Relaxed point defects in Y3ZrO6 (R-3)

Each is one defect in a periodic cell, named by the atoms that it adds and removes. Nearby atoms may have rearranged, and its site needn't be the most stable one. Unless it was free, the lattice is the bulk crystal's, which may come from another functional.

One interstitial He atom (HeO12Y6Zr2), relaxed in r2SCAN with the lattice free:
21
Lattice="4.7138 2.7215 3.7872 -4.7138 2.7215 3.7872 0 0 11.3617" pbc="T T T"
O -0.825 1.825 4.713
O 3.077 2.932 5.001
Y 0.873 3.251 5.173
O -1.056 4.177 6.207
Y -2.547 2.415 6.274
O 1.195 1.549 6.694
O -2.709 2.497 8.5
O 0.619 3.897 8.789
Y 1.445 1.828 8.961
O -0.557 1.521 9.994
Y -1.337 3.693 10.062
O 2.757 2.959 10.481
O -1.185 3.793 12.287
O 1.012 1.286 12.576
Y 2.391 3.035 12.748
Zr -0.002 5.426 12.914
Y -0.835 2.006 13.849
O -3.106 2.417 13.781
O 0.756 3.607 14.268
He -0.002 5.426 15.674
Zr -0.002 5.426 18.895

One O vacancy (O35Y18Zr6, charge -4), relaxed in r2SCAN:
59
Lattice="4.7385 -8.2074 0 -4.7385 -8.2074 0 0 0 -11.1702" pbc="T T T"
Zr -4.726 -8.2 -11.112
O -1.254 -12.554 -10.306
O 2.042 -11.231 -10.292
O -0.778 -9.028 -10.292
Y 0.851 -7.474 -9.884
Y -2.147 -5.198 -9.894
Y 1.308 -3.725 -9.899
Zr 0.002 -10.932 -9.657
O 3.119 -7.923 -9.734
O -3.685 -6.922 -9.718
O 0.578 -1.536 -9.709
Y -0.857 -14.201 -8.826
Y 3.275 -10.04 -8.764
Y -2.414 -8.553 -8.758
O 1.654 -5.686 -8.654
O -1.013 -6.781 -8.639
O -0.628 -3.928 -8.633
O -1.856 -10.736 -8.372
O 1.12 -9.437 -8.352
O 0.727 -12.651 -8.319
Zr 0.006 -5.469 -7.365
O 3.595 -9.773 -6.603
O -2.807 -8.491 -6.62
Y -2.322 -10.657 -6.176
Y 1.472 -9.071 -6.154
Y 0.898 -13.12 -6.113
O 0.528 -6.992 -6.094
O -1.585 -5.184 -6.101
O 1.035 -4.226 -6.104
O -1.001 -12.22 -5.188
O 1.595 -11.162 -5.177
O -0.587 -9.465 -5.235
Zr 4.697 -8.237 -5.084
Y -1.454 -7.388 -5.045
Y 2.321 -5.773 -4.963
Y -0.887 -3.251 -5.013
O 2.529 -7.915 -4.688
O -3.387 -6.5 -4.725
O 0.923 -2.027 -4.672
Zr -0.013 -10.924 -3.836
O -1.113 -7.007 -2.866
O 1.853 -5.677 -2.82
O -0.741 -3.802 -2.849
O 0.578 -12.511 -2.654
O -1.657 -10.673 -2.616
O 1.047 -9.641 -2.62
Y 2.668 -7.925 -2.475
Y -3.437 -6.535 -2.497
Y 0.76 -1.972 -2.475
Zr -0.013 -5.47 -1.592
Y -1.36 -12.665 -1.388
Y 2.174 -11.263 -1.394
Y -0.804 -8.901 -1.368
O -0.577 -14.803 -1.07
O 3.668 -9.543 -1.055
O -3.053 -8.485 -1.095
O 0.828 -7.383 -0.891
O -2.097 -5.251 -0.91
O 1.255 -3.809 -0.903

One interstitial Zr atom (O36Y18Zr7, charge +2), loosely relaxed in r2SCAN:
61
Lattice="4.7385 -8.2074 0 -4.7385 -8.2074 0 0 0 -11.1702" pbc="T T T"
O -1.097 -12.471 -10.352
O 1.771 -11.16 -10.342
O -0.805 -9.13 -10.32
O 3.047 -7.889 -10.078
O -3.705 -6.868 -10.027
Y 1.51 -3.673 -9.882
O 0.61 -1.505 -9.853
Y 0.799 -7.546 -9.782
Y -2.341 -5.076 -9.771
Zr -0.063 -10.948 -9.02
Y 3.099 -9.885 -8.963
Y -0.849 -14.365 -8.772
Y -2.437 -8.386 -8.835
O 1.625 -5.662 -8.769
O -0.635 -3.796 -8.788
O -1.028 -6.626 -8.743
O 0.778 -12.83 -8.313
O -2.016 -10.698 -8.34
O 1.07 -9.229 -8.337
Zr 0.645 -2.157 -7.525
Zr 0.005 -5.284 -7.41
O -0.788 -14.517 -6.575
O 3.359 -9.922 -6.635
O -2.681 -8.66 -6.584
Y 0.858 -12.981 -6.089
Y -1.798 -10.723 -6.057
Y 1.357 -9.159 -6.087
O 0.569 -6.942 -6.139
O -1.612 -5.175 -6.089
O 1.202 -4.036 -6.105
Zr 4.712 -8.249 -5.805
Y -1.475 -7.331 -5.154
Y 2.326 -5.819 -5.105
Y -0.898 -3.255 -5.028
O 1.677 -11.189 -4.761
O -0.925 -12.35 -4.685
O -0.526 -9.357 -4.735
O 2.799 -7.993 -4.569
O -3.58 -6.709 -4.586
O 0.529 -1.61 -4.396
Zr 0.076 -10.957 -3.545
O -1.13 -6.935 -2.944
O 1.832 -5.759 -2.912
O -0.706 -3.793 -2.874
Y 2.42 -7.932 -2.404
Y -3.293 -6.362 -2.432
Y 0.917 -2.194 -2.374
O 0.668 -12.478 -2.196
O -1.593 -10.745 -2.23
O 1.031 -9.673 -2.171
Zr 0.001 -5.502 -1.888
O -0.602 -14.957 -1.467
O 3.779 -9.54 -1.361
O -3.111 -8.426 -1.405
Y -1.413 -12.862 -1.337
Y 2.378 -11.286 -1.287
Y -0.898 -8.765 -1.304
O 0.696 -7.177 -0.808
O -1.782 -5.252 -0.77
O 1.139 -4.044 -0.85
Zr -4.713 -8.218 -0.048

Y in place of one Zr atom (O36Y19Zr5, charge -2, atomic moments summing to 0.5 μB), relaxed in r2SCAN:
60
Lattice="4.7385 -8.2074 0 -4.7385 -8.2074 0 0 0 -11.1702" pbc="T T T"
O -1.121 -12.413 -10.325
O 1.843 -11.178 -10.318
O -0.719 -9.231 -10.316
O 3.074 -7.99 -9.994
O -3.723 -6.878 -9.983
O 0.642 -1.546 -9.978
Y 0.868 -7.679 -9.863
Y -2.349 -5.118 -9.862
Y 1.483 -3.615 -9.86
Zr 0.001 -10.943 -9.021
O -1.048 -6.735 -8.918
O 1.616 -5.747 -8.915
O -0.568 -3.939 -8.92
Y -0.86 -14.412 -8.706
Y 3.427 -9.957 -8.709
Y -2.572 -8.464 -8.709
O 0.765 -12.835 -8.347
O -2.015 -10.66 -8.344
O 1.255 -9.332 -8.346
Zr 0 -5.471 -7.558
O -0.885 -14.388 -6.525
O 3.431 -9.994 -6.532
O -2.549 -8.453 -6.526
O 0.562 -7.057 -6.367
O -1.657 -5.167 -6.373
O 1.092 -4.19 -6.369
Y 0.801 -12.944 -6.115
Y -2.134 -10.633 -6.113
Y 1.34 -9.25 -6.114
Y -4.738 -8.206 -5.668
Y -1.341 -7.164 -5.044
Y 2.137 -5.785 -5.044
Y -0.797 -3.468 -5.042
O -1.099 -12.219 -4.773
O 1.659 -11.259 -4.768
O -0.549 -9.352 -4.777
O 2.593 -7.969 -4.605
O -3.457 -6.459 -4.602
O 0.871 -1.985 -4.608
Zr 0.001 -10.943 -3.606
O -1.239 -7.083 -2.815
O 2.009 -5.742 -2.816
O -0.769 -3.593 -2.813
Y 2.497 -7.936 -2.424
Y -3.378 -6.402 -2.424
Y 0.886 -2.075 -2.427
O 0.586 -12.463 -2.232
O -1.612 -10.689 -2.239
O 1.027 -9.675 -2.231
Zr 0 -5.473 -2.155
O -0.624 -14.89 -1.292
Y -1.463 -12.808 -1.301
Y 2.347 -11.278 -1.299
O 3.733 -9.512 -1.29
Y -0.885 -8.75 -1.297
O -3.101 -8.43 -1.276
O 0.725 -7.194 -0.867
O -1.851 -5.239 -0.868
O 1.127 -3.991 -0.861
Zr 0 0 -0.01

Y in place of one O atom (O35Y19Zr6, charge -4, atomic moments summing to 0.5 μB), relaxed in r2SCAN:
60
Lattice="4.7385 -8.2074 0 -4.7385 -8.2074 0 0 0 -11.1702" pbc="T T T"
Zr -0.017 -0.051 -11.094
O -1.13 -12.198 -10.355
O 1.95 -11.118 -10.363
O -0.703 -9.181 -10.336
O -3.581 -6.932 -9.962
Y 0.886 -7.665 -9.936
Y -2.218 -5.157 -9.93
Y 1.462 -3.575 -9.802
O 0.559 -1.521 -9.747
O 3.219 -7.959 -9.622
Y -0.685 -14.024 -9.2
Zr 0.009 -10.833 -8.876
O -0.944 -6.762 -8.933
O 1.683 -5.76 -8.931
O -0.564 -4.016 -8.921
Y 3.285 -10.185 -8.783
Y -2.45 -8.434 -8.632
O 0.977 -12.78 -8.491
O -2.113 -10.593 -8.363
O 1.328 -9.151 -8.306
Zr 0.035 -5.506 -7.515
Y 2.738 -7.506 -7.267
O 3.553 -9.686 -6.602
O -2.708 -8.507 -6.448
O -1.669 -5.258 -6.372
O 0.981 -4.128 -6.377
Y 0.785 -13.022 -6.255
O 0.58 -7.146 -6.35
Y -2.107 -10.698 -6.161
Y 1.167 -9.481 -6.019
Zr -4.546 -8.299 -5.177
Y -1.296 -7.199 -4.997
Y -0.85 -3.378 -5.048
O 2.882 -7.622 -4.884
Y 1.94 -5.613 -4.899
O -1.134 -12.313 -4.78
O 1.651 -11.396 -4.745
O -0.708 -9.413 -4.678
O -3.551 -6.484 -4.615
O 0.949 -2.112 -4.619
Zr -0.05 -11.043 -3.633
O -1.391 -7.065 -2.769
O -0.756 -3.609 -2.821
O 2.088 -5.697 -2.715
Y 2.572 -7.938 -2.585
Y -3.483 -6.478 -2.402
Y 0.801 -1.997 -2.448
O 1.018 -9.7 -2.306
O 0.536 -12.508 -2.203
O -1.656 -10.7 -2.238
Zr -0.001 -5.537 -2.183
Y 2.339 -11.285 -1.371
Y -0.885 -8.767 -1.354
Y -1.52 -12.74 -1.286
O 3.679 -9.507 -1.162
O -3.122 -8.487 -1.136
O -0.694 -14.862 -1.045
O 0.713 -7.207 -0.886
O -1.87 -5.239 -0.907
O 1.079 -3.992 -0.769

Zr in place of one Y atom (O36Y17Zr7, charge -2, atomic moments summing to 0.7 μB), loosely relaxed in r2SCAN:
60
Lattice="4.7385 -8.2074 0 -4.7385 -8.2074 0 0 0 -11.1702" pbc="T T T"
O -1.106 -12.214 -10.463
O 1.886 -11.171 -10.272
O -0.729 -9.163 -10.288
O 0.657 -1.561 -10.052
O 3.149 -7.935 -9.971
O -3.761 -6.9 -10
Y 0.896 -7.642 -9.815
Y -2.363 -5.123 -9.782
Y 1.533 -3.644 -9.833
Zr -0.007 -10.934 -9.031
O -1.022 -6.725 -8.88
O -0.554 -3.946 -8.886
O 1.694 -5.743 -8.842
Y 3.449 -9.947 -8.705
Y -2.579 -8.444 -8.684
Zr -0.659 -14.731 -8.542
O 0.603 -12.886 -8.413
O 1.261 -9.331 -8.357
O -2.006 -10.656 -8.33
Zr 0.037 -5.462 -7.523
O -0.997 -14.313 -6.519
O 3.491 -9.977 -6.517
O -2.546 -8.505 -6.48
O 0.57 -7.052 -6.303
O -1.645 -5.176 -6.339
O 1.073 -4.17 -6.304
Y 0.798 -13.021 -6.174
Zr 0.01 -16.331 -6.088
Y -2.173 -10.642 -6.089
Y 1.406 -9.219 -6.123
Y -1.383 -7.184 -5.047
Y 2.13 -5.794 -5.002
Y -0.79 -3.436 -5.012
O 1.681 -11.263 -4.781
O -0.517 -9.336 -4.773
O -1.108 -12.229 -4.739
O 2.755 -7.975 -4.565
O -3.574 -6.625 -4.571
O 0.835 -1.908 -4.507
Zr 0.028 -10.945 -3.648
O -1.219 -7.081 -2.796
O 1.979 -5.764 -2.784
O -0.809 -3.628 -2.765
Y 2.398 -7.937 -2.407
Y -3.319 -6.338 -2.41
Y 0.927 -2.199 -2.373
O 0.627 -12.454 -2.24
O -1.591 -10.717 -2.24
O 1.001 -9.687 -2.206
Zr -0.006 -5.482 -2.129
O -0.587 -14.939 -1.446
O 3.728 -9.485 -1.399
O -3.138 -8.444 -1.411
Y -1.431 -12.816 -1.331
Y 2.333 -11.278 -1.265
Y -0.898 -8.78 -1.272
O 1.138 -4.014 -0.863
O 0.741 -7.234 -0.845
O -1.894 -5.257 -0.809
Zr 0.008 -0.025 -0.067

Zr in place of one O atom (O35Y18Zr7, charge -5, atomic moments summing to 0.6 μB), loosely relaxed in r2SCAN:
60
Lattice="4.7385 -8.2074 0 -4.7385 -8.2074 0 0 0 -11.1702" pbc="T T T"
Zr 4.477 -8.04 -11.084
O -1.058 -12.114 -10.371
O 1.997 -11.116 -10.334
O -0.647 -9.17 -10.26
Y 1.127 -7.611 -9.991
O -3.587 -6.844 -9.954
Y -2.153 -5.152 -9.901
Y 1.487 -3.542 -9.865
O 0.57 -1.485 -9.853
O 3.412 -7.956 -9.168
Y -0.693 -13.974 -9.11
Zr 0.033 -10.843 -8.934
O -0.901 -6.753 -8.918
O 1.75 -5.716 -8.874
O -0.476 -4.006 -8.897
Y 3.38 -10.162 -8.771
Y -2.425 -8.426 -8.819
O 1.086 -12.678 -8.424
O -2.084 -10.561 -8.395
O 1.338 -9.241 -8.268
Zr 0.146 -5.566 -7.498
Zr 2.673 -7.487 -7.197
O 3.496 -9.708 -6.571
O -2.731 -8.493 -6.577
O -1.654 -5.238 -6.356
O 0.502 -7.274 -6.299
O 0.966 -4.09 -6.335
Y 0.754 -13.055 -6.221
Y -2.141 -10.668 -6.195
Y 1.167 -9.491 -5.991
Zr -4.653 -8.333 -5.255
Y -1.392 -7.218 -5.099
Y -0.855 -3.409 -5.016
O 2.761 -7.656 -4.896
Y 1.971 -5.562 -4.894
O -1.148 -12.296 -4.797
O 1.567 -11.396 -4.761
O -0.719 -9.457 -4.73
O -3.574 -6.495 -4.668
O 0.963 -2.095 -4.629
Zr -0.135 -11.057 -3.533
O -1.257 -7.122 -2.886
O -0.79 -3.585 -2.797
O 1.927 -5.91 -2.702
Y 2.668 -8.074 -2.637
Y -3.363 -6.488 -2.459
Y 0.812 -1.949 -2.423
O 0.988 -9.657 -2.312
O 0.527 -12.508 -2.194
O -1.672 -10.733 -2.18
Zr -0.061 -5.48 -2.112
O -0.539 -14.987 -1.591
Y 2.314 -11.243 -1.336
Y -0.951 -8.748 -1.256
Y -1.511 -13.047 -1.202
O 3.731 -9.547 -1.23
O -3.124 -8.406 -1.142
O -1.926 -5.203 -0.93
O 1.071 -4.065 -0.796
O 0.328 -7.044 -0.74

O in place of one Y atom (O37Y17Zr6, charge -3), loosely relaxed in r2SCAN:
60
Lattice="4.7385 -8.2074 0 -4.7385 -8.2074 0 0 0 -11.1702" pbc="T T T"
Zr -0.03 -16.36 -11.047
O -1.12 -12.079 -10.545
O 1.836 -11.219 -10.377
O -0.718 -9.19 -10.305
O 3.035 -8.233 -9.994
O -3.523 -7.056 -9.953
Y 0.96 -7.659 -9.87
Y -2.359 -5.218 -9.885
Y 1.476 -3.645 -9.902
O 0.581 -1.54 -9.805
Zr -0.024 -11.07 -9.034
O 1.494 -5.679 -9.028
Y 3.283 -10.125 -8.85
O -1.007 -6.79 -8.878
O -0.633 -3.992 -8.941
Y -2.389 -8.552 -8.819
O 0.88 -12.815 -8.442
O -2.063 -10.731 -8.392
O 1.204 -9.391 -8.396
Zr 0.035 -5.5 -7.611
O -0.064 -11.037 -6.915
O 3.532 -9.858 -6.637
O -2.773 -8.491 -6.617
O 0.595 -7.11 -6.392
O -1.668 -5.21 -6.396
O -0.771 -14.725 -6.253
Y 0.738 -13.078 -6.259
O 1.088 -4.23 -6.336
Y 1.346 -9.33 -6.177
Y -2.185 -10.658 -6.148
Zr 4.692 -8.196 -5.312
Y -1.334 -7.21 -5.083
Y 2.152 -5.883 -5.075
Y -0.824 -3.503 -5.089
O -1.161 -12.289 -4.779
O 1.669 -11.328 -4.844
O -0.586 -9.374 -4.823
O 2.592 -8.168 -4.597
O -3.415 -6.615 -4.629
O 0.797 -1.932 -4.622
Zr -0.003 -11.003 -3.679
O 1.987 -5.832 -2.854
O -0.774 -3.632 -2.869
O -1.254 -7.152 -2.84
Y 2.554 -7.995 -2.407
Y -3.43 -6.521 -2.447
Y 0.841 -2.063 -2.406
O 0.579 -12.532 -2.318
O -1.627 -10.709 -2.326
O 1.025 -9.74 -2.275
Zr -0.023 -5.532 -2.184
Y -1.479 -12.812 -1.37
Y 2.343 -11.336 -1.347
Y -0.883 -8.807 -1.303
O -0.641 -14.888 -1.191
O 3.75 -9.567 -1.246
O -3.119 -8.498 -1.234
O 0.721 -7.237 -0.892
O -1.856 -5.289 -0.913
O 1.097 -4.013 -0.923
